Relaxed surfaces of BaZnO2 (P3121)

Miller indices refer to the conventional cell with roughly a = 5.9 Å, c = 6.7 Å. A slab's termination, or an adsorbate's site, needn't be the most stable one. Unless it was free, the lattice is the bulk crystal's, which may come from another functional.

A (01-12) slab (12 Ba, 24 O and 12 Zn atoms), relaxed in r2SCAN:
48
Lattice="5.88 0 0 0 12.2069 0 0 0 26.7941" pbc="T T F"
O 3.299 4.413 8.254
O 0.732 0.422 8.481
Ba 1.971 6.387 8.974
Ba 1.924 2.562 9.091
Zn 5.02 0.193 9.27
O 4.498 7.004 9.313
Ba 2.039 10.721 9.298
Zn 4.626 4.94 9.414
Zn 5.179 8.674 9.533
O 4.677 10.439 9.557
O 0.446 4.583 10.192
O 3.65 0.873 10.316
O 1.01 8.427 10.539
O 3.434 4.918 11.292
Zn 1.691 4.35 11.762
O 1.663 11.102 11.846
Zn 2.399 0.666 11.916
O 1.536 2.358 12.033
Ba 4.788 2.795 12.049
Ba 5.055 6.718 12.021
Zn 1.788 9.12 12.165
Ba 4.93 10.829 12.188
O 3.472 8.723 13.029
O 0.75 4.961 13.347
O 3.69 0.524 13.447
O 0.532 8.969 13.765
Ba 1.99 6.863 14.606
Zn 4.728 8.572 14.629
Ba 1.848 2.69 14.745
O 4.476 3.127 14.761
Ba 2.115 10.974 14.773
Zn 5.339 4.82 14.878
O 4.603 6.59 14.948
Zn 4.631 1.135 15.032
O 0.494 0.567 15.502
O 3.95 9.265 16.255
O 0.71 4.612 16.478
O 3.386 0.902 16.602
O 1.737 7.253 17.238
Zn 2.239 9.018 17.262
Zn 1.686 0.545 17.38
Zn 2.08 5.292 17.524
Ba 4.979 6.971 17.496
O 1.558 10.688 17.481
Ba 4.864 2.923 17.703
Ba 4.911 11.305 17.821
O 3.672 5.063 18.313
O 0.359 1.072 18.54

A (02-21) slab (30 Ba, 60 O and 30 Zn atoms), relaxed in r2SCAN with the first 34 atoms held:
120
Lattice="11.7601 0 0 -2.94 14.3897 0 0 0 27.7069" pbc="T T F"
O 0.498 13.074 11.934
O 6.378 13.074 11.934
Zn -1.224 12.295 12.268
Zn 4.657 12.295 12.268
Zn -0.493 2.851 12.663
Zn 5.387 2.851 12.663
Zn 1.717 7.797 13.057
Zn 7.597 7.797 13.057
O 3.438 7.018 13.392
O 9.318 7.018 13.392
O 0.824 1.774 13.761
O 6.704 1.774 13.761
O 4.558 4.178 13.775
O 10.438 4.178 13.775
Ba -1.017 9.275 13.794
Ba 4.863 9.275 13.794
Ba 1.923 4.523 13.913
Ba 7.803 4.523 13.913
O 1.618 9.62 13.932
O 7.498 9.62 13.932
O -2.116 12.024 13.946
O 3.764 12.024 13.946
Ba 2.033 14.094 13.853
Ba 7.913 14.094 13.853
O 0.498 6.78 14.315
O 6.378 6.78 14.315
Zn -1.224 6.001 14.65
Zn 4.657 6.001 14.65
Zn 2.447 10.947 15.044
Zn 8.327 10.947 15.044
Zn 1.717 1.503 15.439
Zn 7.597 1.503 15.439
O 3.438 0.724 15.773
O 9.318 0.724 15.773
Zn 2.484 1.118 8.549
O 0.668 5.601 8.697
Zn 4.677 6.033 8.703
Zn -1.098 6.12 8.686
O 6.432 5.416 8.771
O 1.307 2.359 8.858
Ba 10.277 2.395 8.916
Ba 1.839 7.836 8.921
O 0.744 14.259 8.89
Ba 7.685 7.736 8.971
Ba 5.26 12.363 9.085
O 6.764 14.254 9.053
O 7.687 2.468 9.239
Ba 5.253 2.806 9.151
O -1.544 7.892 9.205
O 6.672 10.215 9.24
Ba -0.827 12.083 9.154
O 4.356 7.811 9.267
O 0.756 10.23 9.27
O 3.532 4.756 9.533
O 9.491 4.961 9.623
Zn 1.646 4.235 9.675
Zn 7.709 4.326 9.856
Zn 5.322 9.194 10.224
Zn -0.545 9.128 10.293
Zn 1.716 14.094 10.672
Zn 7.7 14.058 10.663
O 3.438 13.276 10.918
O -2.321 13.338 10.986
Ba 7.855 1.149 11.409
O 0.82 8.054 11.371
O 6.697 8.064 11.375
O -1.371 10.484 11.398
O 4.543 10.463 11.445
Ba 1.889 1.275 11.537
O 4.58 1.539 11.453
O 10.506 1.508 11.535
O 0.934 3.881 11.535
Ba 1.95 10.809 11.518
Ba 7.76 10.781 11.526
O 6.666 3.968 11.556
Ba -0.805 5.932 11.593
Ba 5.012 5.997 11.594
Ba 2.049 7.839 16.114
Ba 8.028 7.829 16.116
O 3.731 9.834 16.145
Ba 4.893 3.007 16.206
Ba 10.699 3.002 16.167
O 7.476 3.332 16.245
O -2.012 9.914 16.174
O 7.569 12.292 16.169
Ba -1.053 12.523 16.169
O 1.578 3.321 16.322
O 9.647 5.709 16.338
O 3.75 5.775 16.33
O 1.64 12.258 16.254
Ba 4.92 12.648 16.293
O 0.621 0.467 16.726
O 6.377 0.52 16.79
Zn 1.716 14.093 17.031
Zn 7.705 14.13 17.047
Zn 2.4 4.7 17.415
Zn 8.253 4.57 17.489
Zn 4.762 9.473 17.848
Zn -1.294 9.571 18.03
O 6.527 8.791 18.085
O 0.597 9.081 18.173
O 1.391 6.012 18.425
Ba 2.139 1.734 18.543
O 9.613 3.516 18.451
O 3.691 3.634 18.457
O 7.299 5.894 18.51
O 4.754 11.327 18.464
Ba 8.194 1.404 18.634
Ba 2.318 11.013 18.57
Ba 4.77 6.106 18.735
O 6.766 13.91 18.653
Ba -1.126 5.936 18.776
Ba 7.343 11.387 18.778
O -1.636 11.452 18.845
O 0.751 13.934 18.818
O 3.48 8.393 18.942
Zn 7.734 7.672 19.025
Zn 1.719 7.783 19.001
O 9.493 8.204 19.008
Zn -0.458 12.693 19.156

A (11-22) slab (15 Ba, 30 O and 15 Zn atoms), relaxed in r2SCAN with the first 22 atoms held:
60
Lattice="8.9363 0 0 0 10.1845 0 0 0 26.7644" pbc="T T F"
O 7.697 5.739 11.368
Zn 6.472 7.211 11.483
Ba 1.867 1.761 11.639
O 4.287 2.936 11.862
O 4.701 7.248 12.223
Zn 2.848 8.065 12.221
O 7.587 8.675 12.328
Ba 7.18 3.331 12.377
O 0.863 4.446 13.205
Ba 3.484 5.092 13.198
O 8.863 1.51 13.443
Zn 7.68 0 13.509
O 5.763 0.646 13.582
Zn 4.537 2.119 13.697
Ba 8.869 6.853 13.853
O 2.353 8.028 14.076
O 2.766 2.156 14.437
Zn 0.913 2.973 14.435
O 5.653 3.583 14.542
Ba 5.245 8.424 14.591
Ba 1.55 0 15.412
O 7.865 9.538 15.419
Ba 2.374 3.209 8.052
O 2.122 8.468 8.37
O 4.408 4.496 8.824
Ba 6.949 5.211 8.983
Zn 2.545 10.126 9.07
O 3.648 1.506 9.168
O 0.689 0.824 9.352
Ba 3.732 6.982 9.427
Zn 8.392 2.142 9.493
O 6.36 7.673 9.555
O 0.551 3.815 9.774
O 6.659 2.512 9.955
Zn 4.738 2.973 9.97
Ba 0.109 8.451 9.992
Ba 5.419 10.158 10.899
O 2.914 9.629 11.112
O 1.821 6.647 11.226
Zn 0.664 5.128 11.256
O 6.896 6.574 15.524
Zn 5.716 5.121 15.729
O 3.821 5.81 15.827
Ba 6.984 1.737 15.912
Zn 2.554 7.251 15.946
O 0.399 3.044 16.291
O 0.757 7.161 16.476
Ba 3.31 3.357 16.735
Zn 7.928 8.098 16.691
O 3.732 8.791 16.816
Zn 3.787 0.235 17.731
O 5.739 4.525 17.716
Ba 8.4 5.304 17.73
O 2.097 1.147 17.786
O 5.079 1.589 17.772
Zn 0.53 2.025 18.086
Ba 4.97 6.969 18.29
O 7.2 7.519 18.321
Zn 6.214 2.879 18.579
O 8.035 2.773 18.916

A (10-13) slab (30 Ba, 60 O and 30 Zn atoms), relaxed in r2SCAN with the first 42 atoms held:
120
Lattice="11.7601 0 0 2.94 16.6932 0 0 0 26.0638" pbc="T T F"
Zn 4.657 15.329 11.151
Zn 10.537 15.329 11.151
O 7.498 11.445 11.337
O 13.378 11.445 11.337
Ba 4.863 11.326 11.689
Ba 10.743 11.326 11.689
O 6.378 15.704 11.912
O 12.258 15.704 11.912
Zn 5.387 7.825 12.006
Zn 11.267 7.825 12.006
O 3.438 16.639 12.099
O 9.318 16.639 12.099
Ba 4.863 4.324 12.322
Ba 10.743 4.324 12.322
O 1.618 4.205 12.674
O 7.498 4.205 12.674
Zn 4.657 0.321 12.86
Zn 10.537 0.321 12.86
O 3.764 2.01 13.041
O 9.644 2.01 13.041
O 6.704 8.979 13.022
O 12.584 8.979 13.022
Ba 7.913 13.842 13.032
Ba 13.793 13.842 13.032
Zn 7.597 10.669 13.204
Zn 13.477 10.669 13.204
O 4.558 6.785 13.389
O 10.438 6.785 13.389
Ba 1.923 6.666 13.742
Ba 7.803 6.666 13.742
O 3.438 11.044 13.964
O 9.318 11.044 13.964
Zn 2.447 3.165 14.058
Zn 8.327 3.165 14.058
O 6.378 11.979 14.152
O 12.258 11.979 14.152
Ba 4.863 16.357 14.375
Ba 10.743 16.357 14.375
O 7.498 16.238 14.727
O 13.378 16.238 14.727
Zn 4.657 12.354 14.913
Zn 10.537 12.354 14.913
O 6.226 8.675 8.228
O 12.051 8.703 8.228
Ba 4.916 13.438 8.299
Ba 10.795 13.559 8.257
Zn 2.483 0.611 8.441
O 3.883 1.632 8.724
O 13.183 13.511 8.66
Zn 4.93 9.775 8.8
Zn 10.785 9.841 8.776
O 7.318 13.659 8.78
Ba 5.283 6.482 8.99
Ba 11.121 6.499 8.984
O 4.449 15.972 9.01
O 3.888 11.243 9.102
O 9.76 11.307 9.098
O 9.962 1.599 9.297
Zn 4.563 3.262 9.312
O 10.537 15.889 9.285
Zn 10.51 3.299 9.396
Ba 13.487 15.93 9.565
Ba 8.013 15.899 9.668
O 6.277 3.744 9.855
O 12.236 3.893 9.865
Zn 2.361 12.454 9.872
Zn 8.275 12.483 9.911
O 3.523 4.695 10.05
O 9.409 4.789 10.052
Ba 1.941 9.075 10.226
Ba 7.823 9.046 10.271
O 4.475 8.713 10.568
O 10.356 8.769 10.618
Ba 7.902 1.748 10.726
Zn 1.784 5.06 10.736
Zn 7.638 4.932 10.778
O 3.826 13.646 10.837
O 6.753 6.659 11
O 12.659 6.735 11.011
O 9.616 13.608 11.019
Ba 1.786 1.974 11.16
Ba 10.609 9.021 14.902
O 3.738 14.077 15.043
O 3.79 4.328 15.062
O 9.741 4.257 15.054
O 9.705 14.035 15.23
Zn 10.607 5.936 15.328
Zn 4.695 6.054 15.286
Ba 4.958 9.24 15.34
O 1.533 2.231 15.452
O 7.419 2.264 15.49
Ba 4.887 1.947 15.808
Ba 10.758 1.911 15.822
O 6.465 6.201 16.012
O 12.347 6.296 16.015
Zn 14.159 15.196 16.15
O 9.297 7.104 16.198
O 3.337 7.241 16.209
Zn 8.236 15.236 16.197
Ba 2.132 11.782 16.397
Ba 7.608 11.753 16.498
Zn 7.567 7.692 16.665
Zn 1.626 7.727 16.756
O 7.017 9.391 16.765
O 4.654 11.796 16.78
O 3.887 16.382 16.966
O 9.759 16.434 16.963
Ba 2.317 4.492 17.075
Ba 8.204 4.505 17.077
O 10.331 11.705 17.054
Zn 1.979 1.155 17.277
Zn 7.856 1.208 17.275
O 13.201 14.024 17.282
O 12.709 9.357 17.35
O 7.3 14.17 17.405
Zn 11.306 10.373 17.627
O 3.247 2.297 17.818
Ba 4.915 14.125 17.809
Ba 10.794 14.242 17.761
O 9.149 2.303 17.854

A (02-21) slab (30 Ba, 60 O and 30 Zn atoms), relaxed in r2SCAN with the first 34 atoms held:
120
Lattice="5.88 0 0 0 28.7795 0 0 0 27.7069" pbc="T T F"
O 0.498 13.074 11.934
O 3.438 27.464 11.934
Zn 4.657 12.295 12.268
Zn 1.717 26.685 12.268
Zn 5.387 2.851 12.663
Zn 2.447 17.241 12.663
Zn 1.717 7.797 13.057
Zn 4.657 22.187 13.057
O 3.438 7.018 13.392
O 0.498 21.407 13.392
O 0.824 1.774 13.761
O 4.558 4.178 13.775
Ba 4.863 9.275 13.794
O 3.764 16.164 13.761
O 1.618 18.567 13.775
Ba 1.923 23.665 13.794
Ba 1.923 4.523 13.913
O 1.618 9.62 13.932
O 3.764 12.024 13.946
Ba 2.033 14.094 13.853
Ba 4.863 18.913 13.913
O 4.558 24.01 13.932
O 0.824 26.413 13.946
Ba 4.973 28.484 13.853
O 0.498 6.78 14.315
O 3.438 21.17 14.315
Zn 4.657 6.001 14.65
Zn 1.717 20.391 14.65
Zn 2.447 10.947 15.044
Zn 5.387 25.337 15.044
Zn 1.717 1.503 15.439
Zn 4.657 15.893 15.439
O 3.438 0.724 15.773
O 0.498 15.113 15.773
Zn 2.679 0.975 8.591
O 0.597 5.435 8.718
Zn 4.79 6.195 8.706
O 3.465 19.923 8.696
Zn 1.683 20.374 8.678
O 1.784 2.433 8.912
Ba 1.804 7.902 8.932
Ba 1.689 16.83 8.924
O 3.782 28.425 8.862
Ba 4.733 22.055 8.963
Ba 5.223 12.528 9.051
O 0.867 14.316 9.071
O 4.171 16.721 9.136
Ba 2.085 26.329 9.097
Ba 5.124 2.925 9.244
O 4.341 7.918 9.223
O 0.764 10.247 9.233
O 1.366 22.189 9.271
O 3.697 24.564 9.258
O 0.475 19.213 9.533
O 3.635 4.956 9.641
Zn 4.49 18.54 9.651
Zn 1.853 4.376 9.787
Zn 5.303 9.28 10.23
Zn 2.376 23.457 10.288
Zn 1.798 14.104 10.689
Zn 4.687 28.415 10.663
O 0.592 27.782 10.901
O 3.478 13.214 10.984
Ba 4.832 15.674 11.265
O 1.567 24.918 11.317
O 4.593 1.549 11.415
O 0.804 3.841 11.387
O 0.847 8.037 11.354
O 3.73 22.457 11.393
Ba 1.917 10.876 11.474
Ba 1.951 1.154 11.617
Ba 5.068 6.053 11.631
O 4.52 10.39 11.555
O 1.655 15.88 11.585
O 3.803 18.381 11.635
Ba 2.056 20.291 11.565
Ba 4.832 25.114 11.551
Ba 2.128 7.745 16.076
Ba 4.891 12.644 16.09
Ba 4.996 22.286 16.141
O 0.863 24.197 16.072
O 4.595 26.697 16.121
Ba 4.857 2.922 16.232
O 1.58 3.408 16.152
Ba 1.892 17.463 16.156
O 3.744 9.957 16.32
O 1.653 12.249 16.292
O 0.79 20.12 16.314
O 3.787 5.761 16.353
O 4.507 17.659 16.39
Ba 1.892 26.904 16.442
O 0.538 0.584 16.723
O 3.532 14.796 16.806
Zn 1.747 14.162 17.044
Zn 4.738 28.473 17.018
Zn 5.316 19.12 17.418
Zn 2.363 4.518 17.477
Zn 4.793 9.422 17.92
O 0.695 8.842 18.066
Zn 1.55 24.037 18.056
O 3.415 23.365 18.174
O 0.757 18.014 18.448
O 4.306 20.389 18.436
O 3.704 3.55 18.474
O 1.401 5.88 18.484
Ba 2.184 10.873 18.463
Ba 5.025 16.248 18.61
O 1.231 25.856 18.571
O 3.807 28.261 18.636
Ba 2.283 1.27 18.656
Ba 1.793 20.523 18.744
Ba 4.744 5.896 18.774
O 4.724 11.365 18.795
O 0.842 14.153 18.845
Ba 4.629 25.748 18.783
Zn 1.85 7.603 19.001
O 3.537 8.363 18.989
Zn 4.623 22.203 19.029
O 0.525 22.654 19.011
Zn 5.619 12.823 19.116

A (10-13) slab (30 Ba, 60 O and 30 Zn atoms), relaxed in r2SCAN with the first 42 atoms held:
120
Lattice="5.88 0 0 0 33.3865 0 0 0 26.0638" pbc="T T F"
Zn 4.657 15.329 11.151
Zn 1.717 32.022 11.151
O 1.618 11.445 11.337
O 4.558 28.138 11.337
Ba 4.863 11.326 11.689
Ba 1.923 28.019 11.689
O 0.498 15.704 11.912
O 3.438 32.397 11.912
Zn 5.387 7.825 12.006
Zn 2.447 24.518 12.006
O 3.438 16.639 12.099
O 0.498 33.332 12.099
Ba 4.863 4.324 12.322
Ba 1.923 21.017 12.322
O 1.618 4.205 12.674
O 4.558 20.898 12.674
Zn 4.657 0.321 12.86
Zn 1.717 17.014 12.86
O 3.764 2.01 13.041
O 0.824 8.979 13.022
Ba 2.033 13.842 13.032
O 0.824 18.704 13.041
O 3.764 25.673 13.022
Ba 4.973 30.535 13.032
Zn 1.717 10.669 13.204
Zn 4.657 27.362 13.204
O 4.558 6.785 13.389
O 1.618 23.478 13.389
Ba 1.923 6.666 13.742
Ba 4.863 23.359 13.742
O 3.438 11.044 13.964
O 0.498 27.737 13.964
Zn 2.447 3.165 14.058
Zn 5.387 19.858 14.058
O 0.498 11.979 14.152
O 3.438 28.672 14.152
Ba 4.863 16.357 14.375
Ba 1.923 33.05 14.375
O 1.618 16.238 14.727
O 4.558 32.931 14.727
Zn 4.657 12.354 14.913
Zn 1.717 29.048 14.913
O 0.25 8.705 8.171
Ba 1.973 30.098 8.206
Ba 4.859 13.688 8.346
O 3.286 25.428 8.272
Zn 2.489 0.656 8.36
O 3.998 1.536 8.521
Zn 4.908 9.91 8.638
O 1.4 13.593 8.724
O 4.334 30.297 8.753
Ba 2.47 23.032 8.896
Zn 1.976 26.482 8.868
Ba 5.053 6.668 9
O 1.594 32.669 9.015
O 3.829 11.25 9.092
O 0.948 28.011 9.072
Zn 4.592 3.171 9.264
O 4.601 15.991 9.305
O 1.125 18.363 9.343
Zn 1.688 20.04 9.429
Ba 1.854 15.978 9.622
O 3.42 20.749 9.71
Ba 4.925 32.525 9.685
Zn 5.301 29.091 9.847
O 0.415 3.522 9.905
Zn 2.358 12.536 9.924
O 3.415 4.4 10.071
O 0.657 21.656 10.057
Ba 1.922 9.158 10.229
Ba 4.89 25.64 10.272
O 4.385 8.552 10.544
Ba 4.785 18.347 10.513
Zn 1.695 4.965 10.66
O 1.576 25.653 10.722
Zn 4.766 21.651 10.813
O 0.787 30.414 10.83
O 0.816 6.595 10.904
O 3.792 13.572 10.971
O 3.83 23.433 11.06
Ba 1.94 1.98 11.189
Ba 1.94 25.703 14.874
O 3.83 4.25 15.004
O 3.792 14.111 15.092
O 0.816 21.088 15.16
O 0.787 30.656 15.234
O 1.576 2.03 15.342
Zn 4.766 6.032 15.251
Zn 1.695 22.718 15.404
O 4.385 19.131 15.52
Ba 4.785 9.336 15.55
Ba 4.89 2.043 15.792
Ba 1.922 18.525 15.835
O 0.657 6.027 16.006
O 3.415 23.283 15.993
Zn 2.358 15.147 16.139
O 0.415 24.161 16.159
Zn 5.301 31.979 16.217
O 3.42 6.934 16.354
Ba 1.854 11.705 16.442
Ba 4.925 28.544 16.379
Zn 1.688 7.643 16.635
O 1.125 9.32 16.721
O 4.601 11.692 16.759
Zn 4.592 24.512 16.8
O 3.829 16.433 16.972
O 1.594 28.4 17.049
O 0.948 33.059 16.991
Ba 5.053 21.015 17.064
Zn 1.976 1.201 17.196
Ba 2.47 4.651 17.168
O 1.4 14.09 17.34
O 4.334 30.773 17.311
Zn 4.908 17.773 17.426
O 3.998 26.147 17.543
Ba 4.859 13.995 17.718
Zn 2.489 27.027 17.704
O 3.286 2.255 17.792
O 0.25 18.978 17.893
Ba 1.973 30.972 17.858

A (0001) slab (12 Ba, 24 O and 12 Zn atoms), relaxed in r2SCAN with the first 18 atoms held:
48
Lattice="5.88 0 0 0 10.1845 0 0 0 29.2586" pbc="T T F"
Ba 4.863 1.761 12.386
Ba 1.923 6.853 12.386
O 1.618 1.51 12.661
O 4.558 6.602 12.661
Zn 2.447 0 13.508
Zn 5.387 5.092 13.508
O 4.558 3.583 14.355
O 1.618 8.675 14.355
Ba 1.923 3.331 14.629
Ba 4.863 8.424 14.629
O 3.764 0.646 14.904
O 0.824 5.739 14.904
Zn 4.657 2.119 15.751
Zn 1.717 7.211 15.751
O 0.498 2.156 16.598
O 3.438 7.248 16.598
Ba 2.033 0 16.872
Ba 4.973 5.092 16.872
Ba 4.701 8.072 7.873
O 0.368 6.129 8.164
O 3.952 0.118 8.48
Zn 4.645 1.614 9.228
Zn 1.632 6.881 9.191
O 3.349 7.123 9.817
O 0.342 2.234 9.975
Ba 1.96 0.091 10.139
Ba 4.989 4.843 10.061
O 3.442 2.737 10.392
O 0.47 8.089 10.355
Zn 1.727 2.997 11.188
Zn 4.646 8.039 11.236
O 0.841 4.461 12.082
O 3.705 9.491 12.074
O 0.466 8.027 17.14
O 3.45 2.908 17.19
Zn 1.735 2.968 18.033
Zn 4.648 8.031 18.087
O 3.693 9.555 18.742
Ba 4.893 1.568 19.099
O 0.841 4.265 19.177
O 4.53 6.354 19.184
Ba 1.827 6.865 19.175
O 1.841 1.513 19.518
Zn 4.928 4.82 20.062
Zn 2.234 9.906 20.062
O 1.389 8.542 20.804
O 4.348 3.358 20.982
Ba 1.899 3.196 21.295

A (0001) slab (12 Ba, 24 O and 12 Zn atoms), relaxed in r2SCAN with the first 18 atoms held:
48
Lattice="5.88 0 0 0 10.1845 0 0 0 29.2586" pbc="T T F"
Zn 1.717 2.973 12.386
Zn 4.657 8.065 12.386
O 0.824 4.446 13.233
O 3.764 9.538 13.233
Ba 4.863 1.761 13.508
Ba 1.923 6.853 13.508
O 1.618 1.51 13.782
O 4.558 6.602 13.782
Zn 2.447 0 14.629
Zn 5.387 5.092 14.629
O 4.558 3.583 15.476
O 1.618 8.675 15.476
Ba 1.923 3.331 15.751
Ba 4.863 8.424 15.751
O 3.764 0.646 16.025
O 0.824 5.739 16.025
Zn 4.657 2.119 16.872
Zn 1.717 7.211 16.872
Zn 2.72 9.849 8.444
O 1.606 8.515 8.51
Ba 1.713 3.617 8.935
Ba 5.098 7.809 8.934
O 4.166 3.773 8.995
O 4.103 0.44 9.181
O 0.759 5.809 9.559
Zn 4.594 2.18 9.956
Zn 1.822 7.185 10.218
O 0.47 2.244 10.901
O 3.543 7.308 10.929
Ba 4.854 4.935 11.26
Ba 2.007 0.104 11.405
O 0.54 8.138 11.532
O 3.404 2.642 11.592
O 0.464 2.45 17.667
O 3.48 7.139 17.727
Ba 4.947 4.988 17.853
Ba 1.914 0.157 17.998
O 0.603 7.969 18.33
O 3.41 2.848 18.358
Zn 4.762 8.091 19.04
Zn 1.654 2.912 19.303
O 3.699 9.468 19.7
O 1.162 4.653 20.078
O 1.226 1.319 20.263
Ba 4.653 1.475 20.324
Ba 2.158 7.468 20.325
O 4.546 6.762 20.748
Zn 5.661 5.428 20.815

A (01-12) slab (18 Ba, 36 O and 18 Zn atoms), relaxed in r2SCAN with the first 26 atoms held:
72
Lattice="5.88 0 0 0 12.2069 0 0 0 32.4085" pbc="T T F"
O 0.824 5.097 13.28
O 3.764 0.388 13.514
O 0.498 9.02 13.841
Zn 4.657 8.584 14.568
O 4.558 3.14 14.675
Ba 1.923 2.78 14.766
Zn 5.387 4.867 14.801
Ba 1.923 6.954 14.836
Ba 2.033 10.97 14.801
O 4.558 6.594 14.926
Zn 4.657 1.15 15.033
O 0.498 0.714 15.76
O 3.764 9.346 16.087
O 0.824 4.637 16.322
O 3.438 1.062 16.648
Zn 1.717 0.626 17.375
O 1.618 7.389 17.482
Ba 4.973 3.012 17.608
Ba 4.863 7.028 17.573
Zn 2.447 9.116 17.608
Ba 4.863 11.203 17.643
O 1.618 10.842 17.733
Zn 1.717 5.398 17.84
O 3.438 4.962 18.568
O 0.824 1.387 18.894
O 3.764 8.885 19.129
O 3.316 4.403 8.195
O 0.752 0.424 8.517
Ba 1.989 6.35 8.962
Ba 2.002 2.542 9.097
Zn 5.027 0.158 9.267
O 4.522 6.96 9.277
Ba 2.027 10.7 9.328
Zn 4.659 4.895 9.364
Zn 5.171 8.641 9.489
O 4.661 10.406 9.474
O 0.478 4.503 10.153
O 3.682 0.816 10.369
O 0.965 8.434 10.559
O 3.48 4.824 11.194
Zn 1.732 4.364 11.752
O 1.647 11.106 11.9
Zn 2.433 0.648 11.977
Ba 4.853 2.76 12.002
Ba 5.006 6.69 12.004
O 1.617 2.361 12.117
Ba 4.896 10.763 12.127
Zn 1.735 9.094 12.202
O 3.443 8.694 12.965
O 0.503 5.288 19.443
Zn 4.675 4.888 20.207
Ba 1.956 3.219 20.281
O 4.557 11.622 20.292
Zn 5.373 1.127 20.431
Ba 2.066 7.292 20.405
Ba 1.913 11.223 20.406
O 4.587 2.877 20.508
Zn 4.672 9.618 20.656
O 0.54 9.158 21.214
O 3.905 5.548 21.85
O 0.742 0.96 22.04
O 3.418 9.479 22.256
O 1.721 3.576 22.934
Zn 2.231 5.342 22.92
Zn 1.719 9.087 23.044
Zn 2.087 1.618 23.141
Ba 4.967 3.283 23.08
O 1.582 7.022 23.132
Ba 4.942 11.44 23.312
Ba 4.929 7.633 23.447
O 3.692 1.352 23.892
O 0.376 9.58 24.214
